Relaxed point defects in Ra2Ga2Se5 (Pbca)

Each is one defect in a periodic cell, named by the atoms that it adds and removes. Nearby atoms may have rearranged, and its site needn't be the most stable one. Unless it was free, the lattice is the bulk crystal's, which may come from another functional.

One interstitial Ra atom (Ga16Ra17Se40, charge +2), relaxed in r2SCAN+rVV10:
73
Lattice="-12.2217 0 0 0 0 -13.1068 0 -13.5768 0" pbc="T T T"
Ra -0.034 -11.036 -12.852
Ra -6.098 -4.226 -12.934
Ga -3.556 -13.305 -12.698
Se -2.817 -4.158 -12.739
Ga -2.595 -6.494 -12.595
Se -0.525 -7.633 -11.88
Se -9.065 -6.183 -11.6
Se -9.323 -13.07 -11.55
Se -5.365 -0.844 -11.545
Se -1.421 -0.212 -11.388
Se -4.466 -7.363 -11.1
Ga -11.227 -6.104 -10.652
Ga -7.105 -12.998 -10.575
Se -6.497 -10.742 -10.351
Se -0.057 -4.065 -10.157
Ra -9.382 -9.415 -10.092
Ra -9.221 -2.67 -10.091
Ra -3.405 -10.537 -10.032
Se -6.172 -3.88 -9.705
Ra -3.094 -2.56 -9.638
Se -0.201 -10.637 -9.387
Ga -5.517 -6.073 -9.199
Ga -0.822 -12.916 -9.095
Ra -1.788 -7.314 -8.964
Se -10.9 -7.062 -8.29
Se -7.425 -0.388 -8.317
Se -6.99 -7.69 -8.212
Se -11.44 -0.857 -8.182
Se -3.051 -13.076 -8.057
Se -3.767 -5.354 -7.644
Ga -9.537 -13.279 -7.193
Ga -8.734 -6.472 -7.114
Ra -6.186 -11.001 -6.932
Se -9.423 -10.932 -6.948
Se -8.853 -4.134 -6.929
Se -3.323 -9.274 -6.67
Ra -12.097 -4.057 -6.747
Ra -5.977 -2.719 -6.338
Ra -12.168 -9.464 -6.125
Se -2.714 -2.641 -6.118
Ga -3.657 -7.058 -5.846
Ga -2.643 -0.346 -5.798
Se -0.741 -12.712 -4.971
Se -9.257 -7.462 -4.959
Se -9.182 -0.679 -4.99
Se -4.868 -13.289 -4.887
Se -1.395 -6.526 -4.931
Se -5.461 -6 -4.709
Ga -11.392 -0.698 -3.957
Ga -7.057 -7.582 -3.909
Se -6.22 -9.761 -3.744
Se -12.121 -2.897 -3.607
Ra -9.225 -11.053 -3.501
Ra -9.08 -4.162 -3.516
Ra -3.121 -10.929 -3.301
Ra -2.99 -4.163 -3.054
Se -6.034 -2.907 -2.969
Se -0.104 -9.69 -2.866
Ga -5.368 -0.686 -2.653
Ga -0.813 -7.468 -2.647
Se -10.945 -13.299 -1.736
Se -3.068 -7.424 -1.656
Se -7.493 -6.538 -1.726
Se -11.424 -5.914 -1.727
Se -3.084 -0.721 -1.724
Se -6.944 -12.765 -1.578
Ga -9.637 -7.176 -0.683
Ga -8.809 -0.418 -0.646
Se -9.443 -9.515 -0.388
Ra -6.166 -9.329 -0.37
Se -8.961 -2.761 -0.378
Ra -0.016 -2.548 -0.293
Se -3.369 -10.969 -0.05

One interstitial Ra atom (Ga16Ra17Se40, charge +1, atomic moments summing to 0.6 μB), relaxed in r2SCAN+rVV10:
73
Lattice="-12.2217 0 0 0 0 -13.1068 0 -13.5768 0" pbc="T T T"
Ra -6.094 -4.218 -12.9
Ga -3.533 -13.34 -12.759
Ra -0.03 -11.006 -12.837
Se -2.817 -4.194 -12.764
Ga -2.615 -6.567 -12.671
Se -0.508 -7.648 -11.899
Se -9.014 -6.164 -11.593
Se -5.36 -0.845 -11.558
Se -9.343 -13.066 -11.534
Se -1.421 -0.187 -11.372
Se -4.474 -7.359 -11.105
Ga -11.205 -6.124 -10.665
Ga -7.107 -13.007 -10.575
Se -6.509 -10.737 -10.363
Se -0.035 -4.064 -10.175
Ra -3.404 -10.589 -10.09
Ra -9.387 -9.381 -10.072
Ra -9.209 -2.666 -10.07
Se -6.166 -3.872 -9.679
Ra -3.088 -2.557 -9.665
Se -0.204 -10.615 -9.369
Ga -5.55 -6.105 -9.186
Ga -0.795 -12.915 -9.068
Ra -1.802 -7.327 -9.011
Se -10.913 -7.051 -8.265
Se -7.419 -0.375 -8.296
Se -11.407 -0.859 -8.15
Se -7.04 -7.709 -8.133
Se -3.05 -13.072 -8.044
Se -3.749 -5.356 -7.648
Ga -9.515 -13.293 -7.134
Ra -6.19 -10.97 -6.953
Ga -8.783 -6.5 -7.043
Se -9.42 -10.935 -6.92
Se -8.866 -4.147 -6.891
Ra -12.105 -4.052 -6.77
Se -3.317 -9.272 -6.672
Ra -5.981 -2.741 -6.347
Ra -12.162 -9.445 -6.133
Se -2.724 -2.639 -6.111
Ga -3.64 -7.048 -5.854
Ga -2.66 -0.344 -5.79
Se -0.739 -12.713 -4.981
Se -1.365 -6.516 -4.957
Se -4.9 -13.279 -4.914
Se -9.293 -7.457 -4.863
Se -9.173 -0.674 -4.914
Se -5.47 -6.006 -4.733
Ga -7.06 -7.578 -3.895
Ga -11.404 -0.695 -3.93
Se -6.221 -9.758 -3.746
Se -12.127 -2.901 -3.602
Ra -9.222 -11.039 -3.486
Ra -9.089 -4.165 -3.5
Ra -3.115 -10.899 -3.34
Ra -2.999 -4.181 -3.064
Se -6.044 -2.909 -2.969
Se -0.088 -9.691 -2.873
Ga -0.799 -7.464 -2.675
Ga -5.382 -0.68 -2.687
Se -3.08 -7.435 -1.795
Se -3.076 -0.707 -1.829
Se -10.963 -13.285 -1.717
Se -7.461 -6.526 -1.713
Se -11.415 -5.918 -1.712
Se -6.953 -12.77 -1.572
Ga -9.609 -7.163 -0.665
Ga -8.825 -0.412 -0.631
Se -9.422 -9.507 -0.382
Ra -6.144 -9.312 -0.366
Se -8.976 -2.757 -0.368
Ra -0.044 -2.54 -0.283
Se -3.358 -10.979 -0.104

One interstitial Ga atom (Ga17Ra16Se40, charge +3), loosely relaxed in r2SCAN+rVV10:
73
Lattice="-12.2217 0 0 0 0 -13.1068 0 -13.5768 0" pbc="T T T"
Ga -1.573 -6.356 -13.07
Ra -5.879 -3.936 -12.987
Ra -0.027 -11.083 -12.794
Se -3.3 -10.932 -12.779
Se -2.625 -4.274 -12.827
Ga -3.483 -13.272 -12.493
Se -9.2 -12.926 -11.552
Se -9.298 -5.944 -11.579
Se -5.356 -0.843 -11.456
Se -0.66 -7.75 -11.379
Se -1.346 -0.358 -11.372
Se -5.214 -6.983 -11.331
Ga -6.978 -12.872 -10.52
Ga -7.31 -6.293 -10.36
Ga -11.496 -6.136 -10.263
Se -6.274 -10.649 -10.24
Se -12.165 -3.915 -10.218
Ra -9.235 -2.457 -10.081
Ra -9.377 -9.608 -10.009
Ra -3.197 -9.449 -9.702
Ra -3.048 -2.653 -9.687
Se -6.249 -4.105 -9.51
Se -0.202 -10.729 -9.433
Ga -0.905 -12.945 -9.136
Ga -5.019 -6.123 -8.989
Se -7.461 -0.316 -8.308
Se -3.142 -13.022 -8.181
Se -7.064 -7.501 -8.242
Se -10.878 -7.155 -8.173
Se -2.881 -6.228 -8.136
Se -11.485 -0.849 -8.14
Ga -9.602 -13.25 -7.165
Ga -8.867 -6.344 -6.981
Ra -6.145 -11.088 -6.893
Se -9.417 -10.905 -6.894
Ra -12.212 -4.13 -6.864
Se -8.967 -4.018 -6.879
Se -3.336 -9.546 -6.276
Se -2.874 -2.758 -6.3
Ra -0.067 -9.536 -6.247
Ra -6.134 -2.522 -6.245
Ga -2.693 -0.413 -5.984
Ga -3.418 -7.236 -5.904
Se -5.313 -5.99 -5.063
Se -0.834 -12.808 -4.993
Se -9.183 -0.641 -4.969
Se -1.238 -6.565 -4.922
Se -4.813 -13.3 -4.846
Se -9.154 -7.396 -4.845
Ga -11.423 -0.714 -3.993
Ga -6.885 -7.467 -3.928
Se -6.145 -9.671 -3.697
Se -12.161 -2.928 -3.689
Ra -9.146 -11.014 -3.516
Ra -9.132 -4.136 -3.451
Ra -2.98 -4.225 -3.165
Ra -3.085 -11.065 -3.075
Se -6.023 -2.921 -2.998
Se -0.009 -9.816 -2.91
Ga -0.789 -7.638 -2.784
Ga -5.309 -0.704 -2.632
Se -10.914 -13.27 -1.776
Se -7.385 -6.448 -1.667
Se -6.886 -12.763 -1.597
Se -2.902 -7.504 -1.614
Se -3.113 -0.726 -1.565
Se -11.549 -6.049 -1.484
Ga -9.5 -7.225 -0.712
Ga -8.784 -0.345 -0.651
Ra -6.099 -9.444 -0.369
Ra -12.21 -2.485 -0.383
Se -9.385 -9.501 -0.294
Se -8.901 -2.687 -0.335

One interstitial Ga atom (Ga17Ra16Se40, charge +1), relaxed in r2SCAN+rVV10:
73
Lattice="-12.2217 0 0 0 0 -13.1068 0 -13.5768 0" pbc="T T T"
Ra -0.02 -11.018 -12.777
Se -3.279 -10.888 -12.757
Ra -6.047 -4.099 -12.834
Se -2.771 -4.055 -12.81
Ga -2.528 -6.381 -12.591
Ga -3.43 -13.235 -12.503
Se -9.274 -5.865 -11.627
Se -9.159 -12.98 -11.519
Se -0.772 -7.64 -11.523
Se -5.303 -0.843 -11.52
Se -4.728 -6.994 -11.402
Se -1.291 -0.32 -11.39
Ga -7.333 -7.608 -11.015
Ga -6.916 -12.925 -10.518
Ga -11.456 -6.107 -10.467
Se -6.202 -10.703 -10.229
Se -12.163 -3.893 -10.211
Ra -9.14 -2.575 -10.051
Ra -9.383 -9.833 -9.931
Ra -3.154 -9.392 -9.629
Ra -2.997 -2.593 -9.624
Se -0.21 -10.714 -9.39
Se -6.018 -3.843 -9.444
Ga -0.871 -12.945 -9.13
Ga -5.183 -5.996 -9.121
Se -6.921 -7.562 -8.302
Se -10.868 -7.172 -8.327
Se -7.44 -0.306 -8.272
Se -3.102 -12.995 -8.148
Se -2.997 -6.169 -8.144
Se -11.454 -0.869 -8.143
Ga -8.792 -6.41 -7.191
Ga -9.59 -13.281 -7.122
Ra -6.126 -11.035 -6.882
Ra -12.214 -4.229 -6.881
Se -8.942 -4.078 -6.922
Se -9.432 -10.937 -6.794
Se -3.307 -9.498 -6.234
Ra -0.037 -9.4 -6.209
Se -2.818 -2.719 -6.224
Ra -6.099 -2.567 -6.23
Ga -3.436 -7.161 -5.936
Ga -2.673 -0.376 -5.94
Se -0.804 -12.755 -4.969
Se -9.125 -7.419 -4.999
Se -5.328 -5.958 -5.022
Se -1.286 -6.52 -4.852
Se -9.166 -0.653 -4.923
Se -4.814 -13.286 -4.83
Ga -6.903 -7.477 -3.973
Ga -11.419 -0.7 -3.97
Se -6.189 -9.696 -3.718
Se -12.13 -2.918 -3.692
Ra -9.099 -4.187 -3.5
Ra -9.208 -10.969 -3.433
Ra -3.1 -10.997 -3.078
Ra -2.99 -4.185 -3.11
Se -0.077 -9.71 -2.86
Se -6.014 -2.906 -2.897
Ga -0.798 -7.494 -2.615
Ga -5.294 -0.69 -2.596
Se -10.937 -13.276 -1.73
Se -7.388 -6.505 -1.708
Se -6.898 -12.733 -1.603
Se -3.033 -7.409 -1.623
Se -11.423 -5.951 -1.637
Se -3.061 -0.63 -1.603
Ga -9.562 -7.13 -0.651
Ga -8.779 -0.34 -0.647
Ra -6.106 -9.456 -0.387
Se -8.906 -2.671 -0.364
Se -9.427 -9.447 -0.258
Ra -12.172 -2.576 -0.347

One interstitial Ga atom (Ga17Ra16Se40, charge +2, atomic moments summing to 0.6 μB), loosely relaxed in r2SCAN+rVV10:
73
Lattice="-12.2217 0 0 0 0 -13.1068 0 -13.5768 0" pbc="T T T"
Ra -0.026 -11.041 -12.799
Se -3.287 -10.88 -12.769
Se -2.787 -4.118 -12.786
Ra -6.065 -4.036 -12.832
Ga -2.306 -6.385 -12.742
Ga -3.447 -13.225 -12.499
Se -9.126 -6.019 -11.579
Se -9.186 -12.978 -11.533
Se -0.752 -7.682 -11.498
Se -5.317 -0.802 -11.479
Se -4.908 -6.938 -11.356
Se -1.306 -0.316 -11.394
Ga -7.23 -7.564 -10.738
Ga -6.952 -12.878 -10.529
Ga -11.403 -6.146 -10.455
Se -12.104 -3.936 -10.289
Se -6.253 -10.624 -10.249
Ra -9.139 -2.543 -10.045
Ra -9.45 -9.87 -9.948
Ra -3.189 -9.386 -9.636
Ra -2.972 -2.577 -9.618
Se -0.257 -10.71 -9.4
Se -6.012 -3.787 -9.406
Ga -0.907 -12.942 -9.132
Ga -5.155 -5.913 -9.05
Se -10.864 -7.197 -8.321
Se -7.449 -0.269 -8.286
Se -6.905 -7.507 -8.232
Se -2.958 -6.168 -8.156
Se -11.477 -0.861 -8.16
Se -3.133 -12.995 -8.145
Ga -9.607 -13.274 -7.135
Ga -8.848 -6.383 -7.15
Ra -6.118 -11.046 -6.88
Ra -0.012 -4.201 -6.904
Se -8.963 -4.057 -6.924
Se -9.431 -10.931 -6.808
Se -3.31 -9.499 -6.247
Ra -0.048 -9.432 -6.207
Se -2.854 -2.723 -6.234
Ra -6.136 -2.525 -6.21
Ga -3.408 -7.167 -5.937
Ga -2.686 -0.382 -5.942
Se -5.327 -5.965 -5.074
Se -0.807 -12.768 -4.983
Se -9.125 -7.424 -4.983
Se -1.257 -6.513 -4.854
Se -9.184 -0.661 -4.944
Se -4.821 -13.286 -4.819
Ga -6.888 -7.473 -3.984
Ga -11.433 -0.719 -3.982
Se -6.173 -9.692 -3.725
Se -12.156 -2.935 -3.707
Ra -9.124 -4.182 -3.501
Ra -9.188 -11 -3.45
Ra -3.082 -11.021 -3.089
Ra -3.022 -4.181 -3.135
Se -0.047 -9.73 -2.865
Se -6.043 -2.912 -2.894
Ga -0.734 -7.509 -2.645
Ga -5.314 -0.699 -2.593
Se -10.94 -13.285 -1.749
Se -2.995 -7.433 -1.658
Se -7.348 -6.482 -1.726
Se -6.906 -12.748 -1.582
Se -11.397 -5.97 -1.571
Se -3.085 -0.654 -1.584
Ga -9.491 -7.178 -0.699
Ga -8.797 -0.359 -0.653
Ra -6.092 -9.439 -0.421
Se -8.96 -2.697 -0.351
Ra -0.007 -2.543 -0.389
Se -9.381 -9.479 -0.259

Se in place of one Ra atom (Ga16Ra15Se41, charge +2), loosely relaxed in r2SCAN+rVV10:
72
Lattice="-12.2217 0 0 0 0 -13.1068 0 -13.5768 0" pbc="T T T"
Se -3.231 -10.831 -12.753
Ra -6.13 -4.304 -12.806
Se -2.833 -4.078 -12.776
Ra -12.179 -10.994 -12.728
Ga -3.292 -13.158 -12.585
Ga -2.68 -6.43 -12.513
Se -5.656 -0.552 -12.151
Se -9.224 -6.508 -11.654
Se -0.848 -7.702 -11.577
Se -9.318 -12.903 -11.484
Se -4.787 -7.044 -11.324
Se -1.361 -0.344 -11.338
Ga -11.428 -6.242 -10.563
Ga -7.098 -12.786 -10.496
Se -6.198 -10.653 -10.269
Se -12.069 -3.999 -10.312
Ra -9.147 -2.611 -10.041
Ra -9.268 -9.506 -9.948
Ra -2.863 -2.768 -9.569
Ra -3.108 -9.357 -9.513
Se -5.988 -3.767 -9.507
Se -0.152 -10.691 -9.361
Ga -0.861 -12.896 -9.064
Ga -5.329 -6.017 -9.129
Se -7.358 -0.335 -8.367
Se -10.955 -7.147 -8.306
Se -6.93 -7.581 -8.208
Se -11.451 -0.872 -8.157
Se -3.117 -13.045 -8.143
Se -3.115 -6.145 -8.109
Ga -9.557 -13.248 -7.183
Ga -8.808 -6.407 -7.244
Se -8.92 -4.063 -6.984
Ra -6.185 -11.047 -6.869
Se -9.374 -10.933 -6.926
Ra -12.184 -4.268 -6.87
Se -2.808 -2.728 -6.171
Ra -6.09 -2.598 -6.236
Se -3.372 -9.515 -6.094
Ra -12.093 -9.476 -6.022
Ga -3.492 -7.164 -5.916
Ga -2.621 -0.385 -5.925
Se -0.786 -12.718 -4.968
Se -9.295 -7.331 -5.043
Se -9.072 -0.671 -5.025
Se -5.385 -6.032 -4.904
Se -4.81 -13.262 -4.797
Se -1.348 -6.543 -4.842
Ga -11.295 -0.612 -4.053
Ga -7.141 -7.446 -4.042
Se -12.118 -2.792 -3.689
Se -6.547 -9.783 -3.578
Ra -9.131 -4.08 -3.577
Ra -2.962 -4.217 -3.081
Ra -3.056 -10.964 -3.041
Se -5.988 -2.899 -2.833
Se -8.646 -10.709 -2.67
Se -0.086 -9.68 -2.718
Ga -0.92 -7.521 -2.591
Ga -5.102 -0.762 -2.641
Se -10.739 -13.048 -1.874
Se -7.487 -6.453 -1.816
Se -11.521 -5.902 -1.716
Se -3.171 -7.375 -1.612
Se -2.899 -0.614 -1.633
Se -6.581 -12.947 -0.984
Ga -9.647 -7.08 -0.855
Se -9.248 -9.531 -0.645
Ga -8.937 -0.351 -0.563
Ra -0.003 -2.547 -0.37
Ra -5.993 -9.204 -0.256
Se -8.942 -2.685 -0.333

Se in place of one Ra atom (Ga16Ra15Se41, charge +4), loosely relaxed in r2SCAN+rVV10:
72
Lattice="-12.2217 0 0 0 0 -13.1068 0 -13.5768 0" pbc="T T T"
Ra -6.064 -4.307 -12.818
Ra -12.088 -11.012 -12.746
Se -3.149 -10.813 -12.666
Se -2.771 -4.14 -12.742
Ga -3.283 -13.138 -12.569
Ga -2.663 -6.493 -12.47
Se -5.638 -0.535 -12.125
Se -9.233 -6.279 -11.696
Se -9.303 -12.878 -11.49
Se -0.791 -7.788 -11.547
Se -1.305 -0.323 -11.355
Se -4.766 -7.109 -11.273
Ga -7.105 -12.767 -10.502
Ga -11.437 -6.245 -10.545
Se -12.094 -4.032 -10.264
Se -6.142 -10.668 -10.18
Ra -9.042 -9.202 -10.235
Ra -9.107 -2.744 -10.107
Ra -2.869 -2.794 -9.581
Se -5.975 -3.794 -9.49
Ra -3.039 -9.382 -9.45
Se -11.977 -10.925 -9.11
Ga -5.294 -6.029 -9.114
Ga -0.871 -13.133 -9.042
Se -7.401 -0.322 -8.362
Se -10.919 -7.23 -8.322
Se -3.095 -12.988 -8.183
Se -6.931 -7.558 -8.163
Se -11.536 -1.166 -8.196
Se -3.103 -6.181 -8.064
Se -10.086 -11.179 -7.677
Ga -9.649 -13.571 -7.35
Ga -8.831 -6.394 -7.214
Se -8.959 -4.047 -6.961
Ra -6.478 -10.937 -6.759
Ra -0.012 -4.377 -6.838
Se -2.798 -2.679 -6.178
Ra -6.077 -2.597 -6.232
Se -3.482 -9.56 -6.084
Ra -12.153 -9.36 -5.853
Ga -3.557 -7.196 -5.885
Ga -2.663 -0.339 -5.927
Se -9.276 -7.416 -5.052
Se -9.067 -0.288 -5.078
Se -0.799 -12.658 -5.033
Se -5.401 -6.004 -4.884
Se -4.838 -13.199 -4.819
Se -1.424 -6.568 -4.785
Ga -11.302 -0.506 -4.075
Ga -7.125 -7.433 -4.022
Se -12.052 -2.706 -3.737
Ra -9.113 -4.064 -3.57
Se -6.534 -9.767 -3.537
Ra -2.938 -4.168 -3.065
Ra -3.057 -10.969 -3.002
Se -5.974 -2.868 -2.848
Ga -5.092 -0.733 -2.658
Se -8.644 -10.668 -2.605
Se -0.086 -9.661 -2.644
Ga -0.954 -7.51 -2.524
Se -10.69 -13 -1.888
Se -7.475 -6.435 -1.816
Se -11.55 -5.863 -1.731
Se -3.196 -7.379 -1.573
Se -2.89 -0.597 -1.62
Se -6.536 -12.93 -0.954
Ga -9.648 -6.992 -0.867
Se -9.24 -9.436 -0.623
Ga -8.904 -0.336 -0.564
Se -8.899 -2.664 -0.363
Ra -12.187 -2.585 -0.378
Ra -5.925 -9.235 -0.264

Se in place of one Ra atom (Ga16Ra15Se41, charge -2), loosely relaxed in r2SCAN+rVV10:
72
Lattice="-12.2217 0 0 0 0 -13.1068 0 -13.5768 0" pbc="T T T"
Se -3.188 -10.883 -12.766
Ra -6.153 -4.204 -12.761
Se -2.886 -4.019 -12.777
Se -11.334 -10.307 -12.584
Ga -3.345 -13.199 -12.473
Ga -2.69 -6.364 -12.487
Se -9.064 -13.035 -11.459
Se -0.844 -7.541 -11.549
Se -9.209 -6.204 -11.502
Se -5.237 -0.879 -11.538
Se -4.866 -7.076 -11.434
Se -1.282 -0.316 -11.329
Ga -6.846 -12.969 -10.529
Ga -11.464 -6.081 -10.529
Se -12.13 -3.841 -10.259
Se -6.197 -10.717 -10.222
Ra -9.38 -9.593 -10.109
Ra -9.117 -2.583 -10.039
Ra -3.063 -9.416 -9.731
Ra -3.011 -2.621 -9.614
Se -6.046 -3.897 -9.407
Se -0.17 -10.7 -9.274
Ga -5.331 -6.13 -9.177
Ga -0.85 -12.901 -9.129
Se -10.921 -7.069 -8.293
Se -6.942 -7.661 -8.221
Se -3.091 -6.166 -8.196
Se -7.379 -0.324 -8.239
Se -3.104 -13.026 -8.118
Se -11.417 -0.859 -8.138
Ga -8.767 -6.457 -7.189
Ga -9.549 -13.262 -7.143
Ra -6.098 -11.001 -6.902
Se -9.393 -10.916 -6.875
Ra -12.196 -4.172 -6.91
Se -8.912 -4.107 -6.886
Ra -0.016 -9.321 -6.258
Se -3.295 -9.475 -6.227
Se -2.824 -2.715 -6.177
Ra -6.096 -2.565 -6.188
Ga -3.456 -7.134 -5.979
Ga -2.659 -0.359 -5.906
Se -0.76 -12.769 -4.955
Se -9.133 -7.426 -4.969
Se -5.323 -5.954 -4.959
Se -1.332 -6.431 -4.873
Se -9.147 -0.667 -4.94
Se -4.785 -13.248 -4.779
Ga -6.906 -7.511 -3.961
Ga -11.368 -0.682 -3.858
Se -6.177 -9.726 -3.666
Se -12.114 -2.912 -3.695
Ra -9.247 -11.034 -3.533
Ra -9.101 -4.202 -3.486
Ra -3 -4.178 -3.05
Ra -2.914 -10.983 -2.954
Se -0.001 -9.604 -2.998
Se -6.025 -2.902 -2.846
Ga -0.805 -7.464 -2.63
Ga -5.289 -0.678 -2.559
Se -10.987 -13.196 -1.681
Se -7.415 -6.552 -1.702
Se -6.942 -12.761 -1.6
Se -3.038 -7.373 -1.616
Se -11.461 -5.871 -1.631
Se -3.049 -0.636 -1.6
Ga -9.627 -7.056 -0.621
Ga -8.86 -0.334 -0.615
Se -9.44 -9.454 -0.548
Se -8.987 -2.702 -0.36
Ra -6.08 -9.491 -0.291
Ra -0.046 -2.48 -0.343

Se in place of one Ra atom (Ga16Ra15Se41, charge -4), loosely relaxed in r2SCAN+rVV10:
72
Lattice="-12.2217 0 0 0 0 -13.1068 0 -13.5768 0" pbc="T T T"
Ra -0.032 -11.071 -12.788
Se -3.387 -10.898 -12.84
Ra -6.193 -4.276 -12.752
Se -2.916 -4.099 -12.746
Ga -3.505 -13.243 -12.536
Ga -2.776 -6.453 -12.476
Se -0.879 -7.653 -11.575
Se -9.177 -13.027 -11.485
Se -5.318 -0.871 -11.471
Se -4.916 -7.162 -11.397
Se -1.352 -0.321 -11.395
Se -9.3 -6.082 -11.29
Ga -6.952 -12.927 -10.462
Ga -11.572 -6.132 -10.442
Se -6.24 -10.709 -10.193
Se -0.006 -3.874 -10.241
Ra -9.157 -2.653 -10.021
Ra -9.23 -9.345 -9.94
Ra -3.119 -9.476 -9.688
Ra -3.049 -2.622 -9.616
Se -0.096 -10.706 -9.433
Se -6.031 -3.938 -9.395
Ga -0.804 -12.916 -9.146
Ga -5.28 -6.158 -9.116
Se -2.89 -6.231 -8.491
Se -11.155 -7.144 -8.251
Se -7.343 -0.412 -8.255
Se -3.038 -12.993 -8.165
Se -6.976 -7.573 -8.066
Se -11.449 -0.896 -8.149
Ga -9.5 -13.348 -7.169
Se -9.365 -11.029 -7.06
Ga -8.997 -6.481 -7.095
Se -9.03 -4.108 -6.958
Ra -0.026 -4.233 -6.877
Ra -6.19 -10.815 -6.624
Se -3.017 -9.5 -6.404
Se -2.832 -2.722 -6.26
Ga -3.042 -7.116 -6.161
Ra -6.155 -2.768 -6.141
Ra -11.96 -9.562 -5.955
Ga -2.649 -0.39 -5.95
Se -4.757 -5.753 -5.349
Se -9.492 -7.482 -5.012
Se -9.168 -0.742 -4.973
Se -4.808 -13.408 -4.867
Se -0.825 -12.75 -4.92
Se -1.043 -6.547 -4.788
Ga -7.077 -6.465 -4.275
Se -5.701 -8.549 -4.139
Ga -11.361 -0.647 -3.95
Se -12.216 -2.848 -3.714
Se -6.776 -10.563 -3.377
Ra -9.259 -4.251 -3.442
Ra -3.298 -10.881 -3.172
Ra -2.957 -4.25 -3.119
Se -6.02 -3.04 -2.827
Se -0.196 -9.727 -2.693
Ga -5.321 -0.798 -2.582
Ga -0.855 -7.511 -2.489
Se -10.916 -13.295 -1.726
Se -3.145 -7.348 -1.597
Se -3.065 -0.646 -1.618
Se -6.918 -12.935 -1.521
Se -7.646 -6.472 -1.54
Se -11.548 -5.914 -1.464
Ga -8.842 -0.444 -0.615
Ra -6.346 -9.368 -0.458
Ga -9.66 -7.072 -0.395
Ra -0.087 -2.581 -0.373
Se -9.044 -2.791 -0.295
Se -9.572 -9.406 -0.091

Se in place of one Ra atom (Ga16Ra15Se41, charge +1, atomic moments summing to 0.6 μB), loosely relaxed in r2SCAN+rVV10:
72
Lattice="-12.2217 0 0 0 0 -13.1068 0 -13.5768 0" pbc="T T T"
Ra -6.095 -4.247 -12.802
Se -2.804 -4.094 -12.803
Ra -12.159 -11.029 -12.729
Se -3.216 -10.88 -12.723
Ga -3.343 -13.225 -12.518
Ga -2.689 -6.441 -12.516
Se -5.4 -0.758 -11.755
Se -9.153 -12.889 -11.552
Se -0.848 -7.694 -11.571
Se -9.24 -6.441 -11.61
Se -1.273 -0.323 -11.363
Se -4.805 -7.066 -11.342
Ga -6.93 -12.863 -10.515
Ga -11.456 -6.207 -10.543
Se -12.113 -3.965 -10.305
Se -6.164 -10.667 -10.224
Ra -9.154 -2.585 -10.075
Ra -9.241 -9.527 -9.947
Ra -2.967 -2.663 -9.651
Ra -3.103 -9.38 -9.512
Se -6.036 -3.851 -9.466
Se -0.122 -10.678 -9.371
Ga -0.819 -12.897 -9.105
Ga -5.344 -6.079 -9.12
Se -10.982 -7.159 -8.302
Se -7.375 -0.344 -8.338
Se -3.077 -12.996 -8.17
Se -6.961 -7.617 -8.168
Se -11.433 -0.868 -8.158
Se -3.126 -6.182 -8.105
Ga -9.543 -13.252 -7.184
Ga -8.843 -6.404 -7.242
Se -8.95 -4.057 -7.004
Se -9.387 -10.929 -6.899
Ra -12.22 -4.261 -6.907
Ra -6.197 -11.087 -6.842
Se -2.822 -2.717 -6.244
Ra -6.104 -2.607 -6.239
Se -3.395 -9.538 -6.058
Ra -12.119 -9.481 -6.019
Ga -2.63 -0.375 -5.954
Ga -3.498 -7.185 -5.911
Se -0.79 -12.721 -4.977
Se -9.322 -7.293 -5.025
Se -9.074 -0.665 -5.018
Se -5.387 -6.033 -4.907
Se -4.782 -13.299 -4.803
Se -1.349 -6.544 -4.846
Ga -7.161 -7.409 -4.024
Ga -11.295 -0.601 -4.038
Se -12.13 -2.794 -3.733
Se -6.609 -9.748 -3.574
Ra -9.138 -4.062 -3.582
Ra -2.957 -4.196 -3.105
Ra -3.069 -11.024 -3.008
Se -5.98 -2.937 -2.871
Se -8.761 -10.508 -2.711
Se -0.114 -9.683 -2.714
Ga -0.929 -7.513 -2.587
Ga -5.172 -0.763 -2.599
Se -10.766 -13.104 -1.853
Se -7.477 -6.422 -1.788
Se -11.536 -5.876 -1.711
Se -3.18 -7.389 -1.615
Se -2.939 -0.647 -1.603
Se -6.634 -12.863 -1.286
Ga -9.647 -7.004 -0.814
Ga -8.802 -0.321 -0.654
Se -9.293 -9.446 -0.623
Se -8.921 -2.671 -0.371
Ra -12.207 -2.518 -0.404
Ra -6.001 -9.292 -0.243
